Relaxed point defects in TiB2O5 (P21/c)

Each is one defect in a periodic cell, named by the atoms that it adds and removes. Nearby atoms may have rearranged, and its site needn't be the most stable one. Unless it was free, the lattice is the bulk crystal's, which may come from another functional.

One interstitial O atom (B32O81Ti16, charge -1, atomic moments summing to 0.9 μB), loosely relaxed in r2SCAN:
129
Lattice="8.519 -6.7753 0.0764 -8.519 -6.7753 -0.0764 0.0436 -6.7753 -8.7936" pbc="T T T"
O 0.997 -17.669 -8.641
O -3.292 -10.779 -8.634
O 0.963 -10.822 -8.542
O 5.241 -10.805 -8.514
O -2.672 -15.052 -8.251
O 5.75 -15.076 -8.207
B -6.445 -11.735 -8.23
B -2.259 -11.652 -8.176
B 2.059 -11.709 -8.152
O 1.495 -8.315 -8.249
B 6.303 -11.714 -8.097
O 1.948 -15.299 -8.049
O -0.207 -14.759 -7.978
O 1.443 -12.868 -7.544
O -7.08 -12.834 -7.489
O -3.026 -12.751 -7.504
Ti 0.041 -16.412 -7.445
O 5.666 -12.814 -7.399
Ti -4.349 -9.453 -7.416
B -2.379 -14.02 -7.27
Ti -0.023 -9.459 -7.332
Ti 4.273 -9.455 -7.271
B 1.998 -7.388 -7.26
O -1.264 -17.964 -7.183
O -5.104 -14.183 -7.218
B 2.09 -14.114 -7.203
B 6.26 -14.128 -7.224
O -5.539 -11.133 -7.229
O -1.337 -11.08 -7.195
O -0.832 -7.356 -7.202
O 3.002 -11.18 -7.139
O 3.509 -14.017 -7.039
O -1.025 -13.608 -6.989
O -7.621 -10.82 -6.054
O -3.402 -10.666 -6.051
O -2.974 -14.534 -6.039
O 1.393 -14.427 -5.95
O 0.892 -10.782 -6.006
B -6.216 -10.739 -5.95
O 5.166 -10.724 -5.964
O 1.297 -7.821 -6.019
O -2.912 -7.742 -6.035
Ti -4.247 -12.837 -5.875
B 2.318 -10.762 -5.892
B -1.983 -10.69 -5.934
B 6.592 -10.706 -5.857
Ti 0.068 -6.063 -5.859
O -1.34 -16.168 -5.785
Ti 0.119 -12.77 -5.81
Ti 4.359 -12.825 -5.792
O -5.642 -9.423 -5.752
O -1.335 -9.396 -5.742
O 2.901 -9.45 -5.699
B -1.961 -15.065 -5.065
B -1.975 -8.275 -5.056
B 2.281 -15.055 -4.981
O -5.68 -11.7 -4.99
B 2.255 -8.321 -5.019
O 2.81 -11.715 -4.91
O 7.086 -11.676 -4.883
O -1.471 -11.636 -4.948
O -0.894 -14.187 -4.606
O -0.906 -7.394 -4.627
O 3.332 -7.428 -4.612
O 3.382 -14.206 -4.532
O -3.295 -12.887 -4.18
O 0.984 -6.14 -4.15
O -3.254 -6.132 -4.14
O 0.982 -12.888 -4.043
O -7.035 -8.628 -3.895
O -2.777 -8.624 -3.894
B -2.224 -11.983 -3.772
O 1.472 -8.621 -3.833
O 5.758 -8.62 -3.815
B -2.187 -5.227 -3.766
B 2.059 -11.997 -3.688
B 2.047 -5.252 -3.732
O -2.88 -10.876 -3.054
O 1.404 -10.866 -3.012
O 5.659 -10.882 -3.026
O 1.385 -4.136 -3.045
Ti 0.034 -14.247 -2.915
B -6.547 -9.6 -2.935
B -2.284 -9.56 -2.918
Ti -4.206 -7.488 -2.938
Ti 0.031 -7.486 -2.908
Ti 4.286 -7.493 -2.89
O -1.254 -12.482 -2.762
O -5.131 -9.628 -2.817
O -0.863 -9.578 -2.849
O 3.401 -9.558 -2.801
B 6.25 -9.57 -2.838
B 1.979 -9.55 -2.843
O -1.222 -5.707 -2.751
O 3.038 -12.478 -2.699
O 7.664 -9.605 -2.712
O 3.005 -5.777 -2.748
O -3.013 -9.086 -1.683
O 0.906 -13 -1.586
O 1.299 -9.072 -1.589
O 5.546 -9.128 -1.61
B -6.193 -6.21 -1.554
O -3.345 -6.201 -1.642
O 0.916 -6.236 -1.607
O 5.15 -6.212 -1.59
O 1.286 -2.395 -1.613
B -1.958 -12.985 -1.537
Ti -4.246 -10.856 -1.523
Ti -0.052 -10.919 -1.539
Ti 4.294 -10.915 -1.507
B -1.931 -6.194 -1.524
B 2.332 -6.203 -1.495
Ti 0.002 -4.103 -1.481
O -5.62 -7.536 -1.431
O -1.353 -7.525 -1.407
O 2.964 -7.496 -1.276
O 7.154 -7.52 -1.317
B -6.278 -8.639 -0.705
B -2.004 -8.64 -0.69
B 2.35 -8.655 -0.631
B 6.488 -8.625 -0.601
O -5.666 -5.326 -0.55
O 2.808 -5.205 -0.551
O -1.468 -12.093 -0.527
O -1.466 -5.264 -0.519
O -1.046 -9.701 -0.427
O 3.399 -9.613 -0.386
O -5.194 -9.509 -0.282
O -0.946 -2.734 -0.276

One interstitial Ti atom (B32O80Ti17, charge +4), loosely relaxed in r2SCAN:
129
Lattice="8.519 -6.7753 0.0764 -8.519 -6.7753 -0.0764 0.0436 -6.7753 -8.7936" pbc="T T T"
Ti -4.169 -13.142 -8.762
O -3.381 -11.077 -8.692
O 0.964 -17.536 -8.595
O 1.007 -10.792 -8.536
O 5.278 -10.818 -8.48
O -2.853 -14.917 -8.381
O 5.76 -15.181 -8.167
O 1.505 -15.094 -8.244
B -6.577 -11.652 -8.194
B -2.099 -11.652 -8.216
O 1.521 -8.328 -8.195
B 2.057 -11.708 -8.127
B 6.351 -11.742 -8.082
O -7.216 -12.788 -7.568
O 5.67 -12.868 -7.437
O -2.784 -12.82 -7.447
O 1.407 -12.828 -7.444
Ti 0.015 -16.22 -7.305
B -2.214 -14.191 -7.251
B 1.99 -14.141 -7.273
O -5.129 -13.925 -7.297
Ti 4.306 -9.648 -7.253
Ti 0.018 -9.463 -7.304
Ti -4.309 -9.422 -7.315
B 1.909 -7.297 -7.275
O -1.22 -18.019 -7.151
O -0.83 -14.196 -7.197
O 3.421 -14.167 -7.154
B 6.257 -14.179 -7.222
O -5.557 -11.155 -7.241
O -1.266 -11.118 -7.202
O -0.842 -7.398 -7.183
O 3.029 -11.232 -7.109
O -2.958 -14.601 -6.065
O -7.631 -10.73 -6.076
O -3.377 -10.716 -6.067
O 1.293 -14.578 -6.027
O 0.903 -10.752 -6.001
O 5.17 -10.827 -5.958
B -6.227 -10.736 -5.972
O -2.956 -7.804 -6.047
O 1.338 -7.72 -6.016
Ti 4.316 -12.859 -5.86
B -1.951 -10.722 -5.935
B 2.317 -10.748 -5.872
Ti -0.006 -6.064 -5.865
O -1.366 -16.233 -5.765
Ti 0.071 -12.856 -5.845
B 6.606 -10.784 -5.844
O -5.624 -9.432 -5.788
O 2.914 -9.41 -5.769
Ti -4.232 -12.796 -5.694
O -1.33 -9.435 -5.73
B -1.996 -15.106 -5.056
B -1.967 -8.309 -5.067
B 2.268 -8.295 -5.051
B 2.228 -15.086 -5.035
O -5.704 -11.675 -4.983
O -1.464 -11.712 -4.987
O 2.837 -11.669 -4.882
O 7.082 -11.711 -4.855
O -0.925 -14.205 -4.654
O 3.334 -14.209 -4.644
O -0.91 -7.407 -4.647
O 3.346 -7.401 -4.604
O 0.955 -12.888 -4.16
O -3.3 -6.156 -4.173
O -3.269 -12.916 -4.137
O 0.974 -6.108 -4.131
O -7.044 -8.606 -3.915
O -2.752 -8.643 -3.888
O 1.453 -8.647 -3.905
B -2.176 -11.996 -3.759
O 5.742 -8.627 -3.791
B -2.225 -5.259 -3.764
B 2.042 -12.02 -3.73
B 2.031 -5.214 -3.71
O -2.885 -10.902 -3.092
Ti -4.242 -7.587 -3.106
O 1.426 -10.904 -2.973
O 5.644 -10.896 -3.001
O 1.42 -4.082 -3.017
Ti -0.021 -14.284 -2.924
B -2.281 -9.605 -2.902
B -6.521 -9.537 -2.941
O -5.097 -9.513 -2.851
B 1.92 -9.549 -2.893
Ti 0.072 -7.447 -2.942
O -1.242 -12.518 -2.77
O -0.867 -9.637 -2.781
B 6.267 -9.581 -2.84
O 3.373 -9.487 -2.808
Ti 4.27 -7.458 -2.828
O -1.255 -5.747 -2.781
O 2.982 -12.612 -2.743
O 7.676 -9.572 -2.712
O 3.025 -5.72 -2.733
O -2.967 -9.149 -1.67
O 1.251 -9.067 -1.662
O 0.888 -13.086 -1.625
Ti 4.216 -10.64 -1.586
O 5.547 -9.15 -1.581
O -3.309 -6.318 -1.614
B -6.261 -6.243 -1.625
O 0.903 -6.162 -1.621
O 5.148 -6.186 -1.56
O 1.339 -2.315 -1.61
B -1.945 -12.97 -1.527
Ti -4.24 -10.879 -1.519
Ti -0.045 -10.835 -1.497
B -1.819 -6.213 -1.544
B 2.318 -6.166 -1.492
Ti 0.075 -4.056 -1.473
O -1.293 -7.529 -1.387
O 2.899 -7.483 -1.32
O 7.132 -7.513 -1.27
O -5.509 -7.477 -1.204
B -2.005 -8.608 -0.698
O -1.445 -12.014 -0.561
B -6.264 -8.671 -0.64
B 2.216 -8.597 -0.649
B 6.517 -8.642 -0.572
O -5.742 -5.276 -0.583
O -1.375 -5.266 -0.552
O 2.816 -5.231 -0.51
O -5.183 -9.56 -0.261
O 3.308 -9.51 -0.269
O -0.927 -2.755 -0.269
O -1.011 -9.508 -0.197

One interstitial Ti atom (B32O80Ti17, charge +3, atomic moments summing to 0.9 μB), loosely relaxed in r2SCAN:
129
Lattice="8.519 -6.7753 0.0764 -8.519 -6.7753 -0.0764 0.0436 -6.7753 -8.7936" pbc="T T T"
Ti -4.182 -13.172 -8.74
O -3.37 -11.048 -8.666
O 0.955 -17.545 -8.591
O 1.004 -10.792 -8.537
O 5.275 -10.812 -8.478
O -2.844 -14.916 -8.385
O 5.763 -15.169 -8.172
O 1.517 -15.095 -8.239
B -6.57 -11.651 -8.198
B -2.104 -11.663 -8.204
O 1.51 -8.328 -8.198
B 2.055 -11.707 -8.128
B 6.347 -11.734 -8.082
O -7.2 -12.794 -7.557
O 5.673 -12.861 -7.435
O -2.741 -12.824 -7.425
O 1.398 -12.826 -7.447
Ti 0.016 -16.22 -7.307
B -2.199 -14.191 -7.257
B 1.992 -14.135 -7.27
O -5.138 -13.979 -7.267
Ti 0.013 -9.458 -7.305
Ti -4.296 -9.438 -7.316
B 1.912 -7.314 -7.263
O -1.221 -18.011 -7.155
O -0.814 -14.219 -7.199
B 6.261 -14.173 -7.223
O -5.568 -11.143 -7.243
O -1.255 -11.109 -7.202
Ti 4.307 -9.629 -7.247
O -0.839 -7.393 -7.186
O 3.42 -14.144 -7.148
O 3.027 -11.231 -7.109
O -2.957 -14.632 -6.08
O -7.634 -10.735 -6.073
O -3.37 -10.673 -6.092
O 1.299 -14.568 -6.022
O 0.9 -10.76 -6
O 5.173 -10.816 -5.958
B -6.225 -10.736 -5.965
O -2.947 -7.798 -6.046
O 1.329 -7.733 -6.006
Ti 4.315 -12.863 -5.859
B 2.314 -10.753 -5.873
B -1.949 -10.712 -5.939
Ti 0 -6.064 -5.86
O -1.35 -16.239 -5.754
Ti 0.062 -12.855 -5.845
Ti -4.232 -12.827 -5.763
B 6.608 -10.781 -5.846
O -5.626 -9.426 -5.788
O 2.907 -9.419 -5.763
O -1.319 -9.429 -5.722
B -1.996 -15.113 -5.062
B -1.964 -8.304 -5.064
B 2.237 -15.081 -5.032
O -5.7 -11.665 -4.981
O -1.479 -11.711 -4.992
B 2.267 -8.302 -5.032
O 2.833 -11.674 -4.884
O 7.082 -11.714 -4.862
O -0.93 -14.203 -4.659
O 3.341 -14.205 -4.639
O -0.907 -7.403 -4.64
O 3.339 -7.428 -4.579
O 0.948 -12.886 -4.162
O -3.296 -6.153 -4.174
O -3.267 -12.94 -4.129
O 0.979 -6.108 -4.133
O 1.443 -8.659 -3.894
O -7.041 -8.598 -3.911
O -2.752 -8.638 -3.886
B -2.205 -12.015 -3.769
O 5.747 -8.64 -3.8
B -2.222 -5.256 -3.767
B 2.037 -12.021 -3.731
B 2.043 -5.206 -3.719
O -2.897 -10.901 -3.102
Ti -4.237 -7.568 -3.082
O 1.415 -10.909 -2.977
O 5.651 -10.894 -3.007
O 1.414 -4.08 -3.022
Ti -0.03 -14.276 -2.926
B -2.288 -9.607 -2.906
B 1.924 -9.559 -2.884
B -6.524 -9.537 -2.939
Ti 0.072 -7.444 -2.938
Ti 4.283 -7.447 -2.86
O -1.246 -12.509 -2.772
O -0.874 -9.642 -2.782
B 6.269 -9.582 -2.842
O -5.101 -9.514 -2.846
O 3.372 -9.517 -2.801
O -1.247 -5.738 -2.783
O 2.975 -12.613 -2.747
O 7.679 -9.57 -2.714
O 3.024 -5.708 -2.73
O -2.97 -9.15 -1.671
O 1.254 -9.076 -1.654
O 0.883 -13.079 -1.625
Ti 4.234 -10.662 -1.566
O 5.554 -9.154 -1.583
O -3.312 -6.289 -1.636
B -6.262 -6.239 -1.622
B -1.841 -6.202 -1.552
O 0.903 -6.161 -1.62
O 1.331 -2.322 -1.607
B -1.953 -12.959 -1.529
Ti -4.236 -10.886 -1.523
Ti -0.049 -10.838 -1.502
B 2.321 -6.167 -1.495
O 5.143 -6.164 -1.547
Ti 0.069 -4.06 -1.477
O -1.304 -7.522 -1.397
O 2.9 -7.483 -1.328
O 7.124 -7.506 -1.278
O -5.525 -7.482 -1.219
B -2.006 -8.606 -0.703
O -1.445 -12.01 -0.559
B -6.268 -8.669 -0.643
B 2.228 -8.598 -0.649
B 6.515 -8.638 -0.575
O -5.746 -5.271 -0.589
O -1.381 -5.264 -0.553
O 2.813 -5.232 -0.509
O -5.186 -9.554 -0.255
O 3.316 -9.51 -0.272
O -0.924 -2.747 -0.271
O -1.006 -9.502 -0.204

One interstitial B atom (B33O80Ti16, charge +3), relaxed in r2SCAN:
129
Lattice="8.519 -6.7753 0.0764 -8.519 -6.7753 -0.0764 0.0436 -6.7753 -8.7936" pbc="T T T"
B 3.972 -14.681 -8.648
O 0.953 -10.778 -8.559
O 0.997 -17.578 -8.548
O -3.262 -10.784 -8.492
O 5.238 -10.795 -8.503
O 5.473 -14.856 -8.406
O -2.734 -15.113 -8.259
O 1.373 -15.091 -8.243
B -6.472 -11.706 -8.213
B 2.045 -11.658 -8.153
O 1.491 -8.307 -8.247
B -2.185 -11.718 -8.149
B 6.305 -11.679 -8.08
O -7.125 -12.826 -7.532
O -2.857 -12.846 -7.509
O 1.416 -12.808 -7.481
O 3.423 -14.168 -7.406
Ti -0.024 -16.283 -7.319
B -2.248 -14.142 -7.3
B 1.926 -14.132 -7.317
O 5.625 -12.771 -7.319
Ti 4.279 -9.45 -7.283
Ti 0.022 -9.439 -7.319
O -0.935 -7.384 -7.254
B 1.98 -7.362 -7.273
O -1.255 -17.957 -7.17
O -5.109 -14.132 -7.241
O -0.829 -14.129 -7.164
B 6.183 -14.083 -7.212
O -5.498 -11.23 -7.172
O 3.012 -11.165 -7.154
O -1.21 -11.259 -7.143
Ti -4.153 -9.724 -7.099
O -2.942 -14.57 -6.054
O -7.629 -10.762 -6.077
O -3.006 -7.901 -6.122
O 1.381 -14.535 -6.032
Ti -4.24 -12.91 -5.953
O 0.906 -10.726 -6.019
O 1.291 -7.808 -6.026
Ti 0.045 -12.859 -5.88
O -3.304 -10.873 -5.937
B -6.232 -10.782 -5.924
B -1.842 -10.807 -5.893
O 5.163 -10.754 -5.92
B 2.316 -10.729 -5.911
Ti 0.021 -6.097 -5.881
O -1.338 -16.21 -5.758
B 6.589 -10.748 -5.836
O -5.601 -9.467 -5.764
O -1.351 -9.462 -5.773
Ti 4.331 -12.727 -5.743
O 2.924 -9.427 -5.724
B -1.962 -15.084 -5.069
B -2.001 -8.334 -5.089
B 2.288 -15.075 -5.021
O -5.709 -11.727 -4.963
B 2.269 -8.319 -5.033
O -1.356 -11.699 -4.9
O 2.813 -11.682 -4.922
O 7.116 -11.693 -4.875
O -0.942 -7.427 -4.693
O 3.373 -7.423 -4.659
O -0.895 -14.195 -4.64
O 3.366 -14.183 -4.637
O -3.24 -12.911 -4.186
O -3.257 -6.128 -4.22
O 0.93 -6.146 -4.159
O 0.987 -12.924 -4.137
O -7.026 -8.648 -3.936
O -2.782 -8.627 -3.899
O 1.541 -8.619 -3.818
O 5.771 -8.643 -3.817
B -2.164 -5.25 -3.778
B -2.17 -11.993 -3.743
B 2.032 -12.008 -3.729
B 2.018 -5.294 -3.72
O -2.857 -10.882 -3.077
O 1.368 -10.895 -3.047
O 5.664 -10.918 -3.036
Ti -4.27 -7.501 -2.957
Ti 4.381 -7.403 -3.004
O 1.416 -4.159 -2.982
Ti 0.06 -14.236 -2.923
B -6.544 -9.592 -2.94
B -2.273 -9.561 -2.915
B 1.999 -9.61 -2.856
Ti 0.003 -7.5 -2.922
O -5.118 -9.566 -2.823
O -0.852 -9.558 -2.796
B 6.248 -9.607 -2.847
O 2.961 -5.906 -2.754
O -1.236 -5.772 -2.776
O -0.859 -2.847 -2.767
O -1.229 -12.488 -2.74
O 3.019 -12.51 -2.744
O 3.407 -9.665 -2.675
O -2.978 -9.112 -1.672
O -3.372 -6.179 -1.673
O 0.9 -12.96 -1.601
O 5.536 -9.191 -1.61
O 1.316 -9.137 -1.618
O 0.94 -6.345 -1.595
B -6.197 -6.168 -1.572
O 5.143 -6.193 -1.601
O 1.272 -2.339 -1.633
B -1.946 -12.965 -1.533
Ti -0.016 -10.887 -1.487
Ti 4.335 -10.932 -1.501
Ti -4.218 -10.794 -1.507
B -1.944 -6.194 -1.534
B 2.329 -6.175 -1.474
Ti -0.008 -4.056 -1.477
O -5.618 -7.486 -1.396
O -1.363 -7.497 -1.329
O 7.134 -7.518 -1.334
O 3.047 -7.494 -1.03
B -6.284 -8.609 -0.708
B -2.011 -8.626 -0.664
B 6.466 -8.603 -0.656
B 2.108 -8.675 -0.568
O -5.698 -5.191 -0.604
O -1.478 -5.2 -0.578
O 2.783 -5.17 -0.564
O -1.478 -12.051 -0.522
O -0.951 -9.554 -0.277
O -5.197 -9.489 -0.29
O -1.064 -2.687 -0.162
O 3.384 -9.332 -0.036

One interstitial B atom (B33O80Ti16, charge +2, atomic moments summing to 0.9 μB), loosely relaxed in r2SCAN:
129
Lattice="8.519 -6.7753 0.0764 -8.519 -6.7753 -0.0764 0.0436 -6.7753 -8.7936" pbc="T T T"
B 3.974 -14.679 -8.645
O 0.944 -10.776 -8.554
O 1.001 -17.578 -8.541
O -3.261 -10.797 -8.511
O 5.236 -10.797 -8.509
O 5.475 -14.852 -8.412
O -2.727 -15.121 -8.262
O 1.38 -15.09 -8.239
B -6.468 -11.717 -8.198
B -2.193 -11.719 -8.16
B 2.038 -11.653 -8.151
O 1.489 -8.309 -8.246
B 6.306 -11.678 -8.087
O -2.857 -12.854 -7.522
O -7.141 -12.833 -7.523
O 1.41 -12.805 -7.48
O 3.422 -14.152 -7.408
Ti -0.017 -16.284 -7.316
B -2.246 -14.143 -7.305
B 1.929 -14.127 -7.313
O 5.635 -12.768 -7.328
Ti 0.011 -9.443 -7.312
Ti 4.27 -9.44 -7.281
O -0.935 -7.398 -7.256
B 1.979 -7.365 -7.271
O -1.254 -17.952 -7.177
O -5.113 -14.135 -7.24
O -0.826 -14.127 -7.166
B 6.183 -14.083 -7.216
O -5.502 -11.247 -7.159
O 3.006 -11.163 -7.151
O -1.217 -11.262 -7.145
Ti -4.146 -9.716 -7.105
O -2.937 -14.567 -6.057
O -7.63 -10.762 -6.076
O -3.007 -7.887 -6.121
O 1.386 -14.528 -6.026
O 0.902 -10.729 -6.012
O 1.285 -7.811 -6.027
Ti -4.228 -12.889 -5.938
Ti 0.047 -12.855 -5.875
O -3.312 -10.931 -5.918
B -6.226 -10.779 -5.921
B -1.868 -10.826 -5.891
B 2.313 -10.729 -5.904
O 5.164 -10.739 -5.935
Ti 0.028 -6.099 -5.879
O -1.332 -16.21 -5.756
B 6.587 -10.745 -5.843
O -1.373 -9.474 -5.776
Ti 4.328 -12.733 -5.749
O -5.606 -9.469 -5.736
O 2.916 -9.425 -5.721
B -1.958 -15.079 -5.074
B -2.01 -8.336 -5.094
B 2.293 -15.082 -5.014
O -5.714 -11.728 -4.955
B 2.263 -8.314 -5.033
O -1.353 -11.711 -4.899
O 2.816 -11.675 -4.915
O 7.105 -11.704 -4.89
O -0.946 -7.433 -4.696
O -0.887 -14.194 -4.642
O 3.365 -14.184 -4.629
O 3.366 -7.427 -4.65
O -3.241 -12.928 -4.18
O -3.259 -6.135 -4.21
O 0.925 -6.143 -4.159
O 0.991 -12.911 -4.132
O -7.03 -8.641 -3.925
O -2.784 -8.632 -3.901
O 1.513 -8.609 -3.829
O 5.784 -8.638 -3.824
B -2.173 -5.246 -3.782
B -2.177 -12.009 -3.746
B 2.044 -12 -3.722
B 2.019 -5.296 -3.718
O -2.855 -10.888 -3.081
O 5.669 -10.909 -3.061
O 1.402 -10.877 -3.032
Ti -4.266 -7.487 -2.953
Ti 4.359 -7.46 -2.995
O 1.41 -4.161 -2.981
Ti 0.062 -14.228 -2.92
B -6.547 -9.595 -2.935
B -2.272 -9.567 -2.92
B 2.021 -9.574 -2.863
B 6.249 -9.611 -2.855
Ti 0.006 -7.498 -2.926
O -5.123 -9.58 -2.82
O -0.85 -9.564 -2.8
O 2.962 -5.908 -2.75
O -1.234 -5.772 -2.782
O -0.854 -2.843 -2.766
O -1.228 -12.492 -2.743
O 3.02 -12.51 -2.734
O 3.423 -9.551 -2.725
O -2.973 -9.12 -1.674
O -3.36 -6.199 -1.674
O 0.897 -12.952 -1.601
O 5.541 -9.17 -1.625
O 1.324 -9.129 -1.616
O 0.94 -6.349 -1.594
B -6.197 -6.167 -1.562
O 5.145 -6.197 -1.596
O 1.268 -2.342 -1.628
B -1.947 -12.962 -1.536
Ti 0.002 -10.883 -1.49
Ti 4.332 -10.924 -1.478
Ti -4.219 -10.804 -1.517
B -1.939 -6.2 -1.539
B 2.327 -6.171 -1.474
Ti -0.015 -4.055 -1.476
O -5.626 -7.492 -1.401
O -1.354 -7.505 -1.335
O 7.143 -7.512 -1.331
O 3.049 -7.481 -1.029
B -6.284 -8.612 -0.707
B -2.005 -8.633 -0.668
B 6.462 -8.597 -0.664
B 2.118 -8.674 -0.565
O -5.708 -5.222 -0.575
O -1.465 -5.211 -0.58
O 2.774 -5.165 -0.563
O -1.473 -12.044 -0.528
O -0.942 -9.556 -0.281
O -5.196 -9.49 -0.29
O -1.07 -2.688 -0.168
O 3.387 -9.321 -0.044

O in place of one Ti atom (B32O81Ti15, charge +2, atomic moments summing to 3.5 μB), loosely relaxed in r2SCAN:
128
Lattice="8.519 -6.7753 0.0764 -8.519 -6.7753 -0.0764 0.0436 -6.7753 -8.7936" pbc="T T T"
O 1.008 -17.572 -8.592
O -3.263 -10.786 -8.577
O 0.987 -10.806 -8.548
O 5.215 -10.828 -8.548
O 1.502 -15.046 -8.262
O 5.761 -15.031 -8.255
O 1.501 -8.31 -8.252
O -2.727 -15.139 -8.248
B -6.45 -11.706 -8.246
B -2.207 -11.722 -8.197
B 2.053 -11.708 -8.114
B 6.311 -11.664 -8.083
O -7.102 -12.841 -7.656
O -2.865 -12.849 -7.545
O 1.376 -12.808 -7.426
Ti -4.225 -9.494 -7.367
Ti 0.046 -16.238 -7.346
B -2.265 -14.139 -7.297
B 1.988 -14.114 -7.263
O 5.685 -12.79 -7.321
Ti 0.081 -9.57 -7.329
Ti 4.288 -9.466 -7.314
B 1.998 -7.337 -7.272
O -1.338 -17.792 -7.199
O -5.092 -14.127 -7.206
O -0.842 -14.148 -7.158
O 3.403 -14.081 -7.158
B 6.117 -14.132 -7.24
O -1.232 -11.253 -7.183
O -5.507 -11.21 -7.216
O -0.883 -7.455 -7.159
O 3.006 -11.187 -7.121
O 0.969 -17.273 -6.098
O -3.364 -10.821 -6.051
O -3.062 -7.895 -6.122
O 1.324 -14.567 -6.016
O -2.944 -14.536 -6.034
B -6.178 -10.739 -5.985
O 0.907 -10.737 -6.003
O 5.122 -10.679 -5.996
O 1.363 -7.886 -6.05
O -0.505 -6.756 -5.975
Ti -4.231 -12.855 -5.918
Ti 0.028 -12.871 -5.858
B -1.944 -10.816 -5.946
B 2.332 -10.737 -5.881
B 6.544 -10.672 -5.867
Ti 4.228 -12.812 -5.842
O -1.39 -9.486 -5.781
O -5.527 -9.433 -5.777
O -1.348 -16.16 -5.7
O 2.944 -9.433 -5.694
B -2.124 -8.42 -5.162
B 2.287 -15.083 -5.031
B -2.003 -15.045 -5.019
O -5.777 -11.734 -5.01
O -1.426 -11.724 -4.95
B 2.29 -8.315 -5.004
O 2.812 -11.678 -4.898
O 7.053 -11.456 -4.779
O -1.043 -7.397 -4.848
O -0.921 -14.177 -4.6
O 3.347 -14.177 -4.608
O 3.316 -7.398 -4.564
O -3.258 -6.085 -4.279
O -3.287 -12.904 -4.161
O 0.975 -12.913 -4.133
O 1.46 -8.685 -3.869
O -7.028 -8.638 -3.936
O -2.746 -8.598 -3.898
O 1.031 -6.24 -3.918
B -2.211 -12.007 -3.756
O 5.723 -8.635 -3.794
B -2.244 -5.193 -3.76
B 2.037 -12.017 -3.716
B 2.079 -5.236 -3.689
O -2.855 -10.87 -3.085
O 1.387 -10.908 -2.997
B -6.547 -9.582 -2.957
O 1.366 -4.133 -3.047
Ti 0.05 -14.24 -2.908
O 5.623 -10.904 -2.91
B -2.264 -9.563 -2.91
B 1.976 -9.598 -2.861
Ti -4.253 -7.486 -2.939
Ti 4.324 -7.456 -2.854
O 3.02 -12.537 -2.751
O -5.128 -9.586 -2.839
B 6.208 -9.578 -2.805
O -0.843 -9.547 -2.805
Ti 0.126 -7.56 -2.767
O -1.258 -5.808 -2.822
O -1.231 -12.479 -2.745
O 3.387 -9.595 -2.736
O 7.633 -9.609 -2.701
O 3.076 -5.659 -2.684
O -2.973 -9.1 -1.683
O -3.351 -6.28 -1.7
O 0.914 -12.972 -1.601
O 1.278 -9.064 -1.642
O 5.534 -9.093 -1.583
B -6.183 -6.189 -1.578
B -1.936 -6.226 -1.569
O 0.926 -6.236 -1.582
O 5.184 -6.205 -1.562
O 1.275 -2.354 -1.641
B -1.921 -12.965 -1.516
Ti -4.268 -10.859 -1.539
Ti -0.013 -10.893 -1.474
B 2.372 -6.179 -1.47
Ti -0.036 -4.053 -1.495
Ti 4.245 -10.827 -1.433
O -5.611 -7.505 -1.394
O -1.314 -7.51 -1.303
O 2.947 -7.489 -1.327
O 7.204 -7.504 -1.291
B -6.275 -8.626 -0.718
B -2.006 -8.646 -0.668
B 2.263 -8.589 -0.624
B 6.521 -8.605 -0.61
O -5.676 -5.214 -0.629
O -1.478 -5.226 -0.611
O -1.44 -12.045 -0.506
O 2.806 -5.252 -0.477
O -0.936 -9.555 -0.319
O -5.216 -9.529 -0.307
O 3.307 -9.505 -0.202
O -0.955 -2.75 -0.245
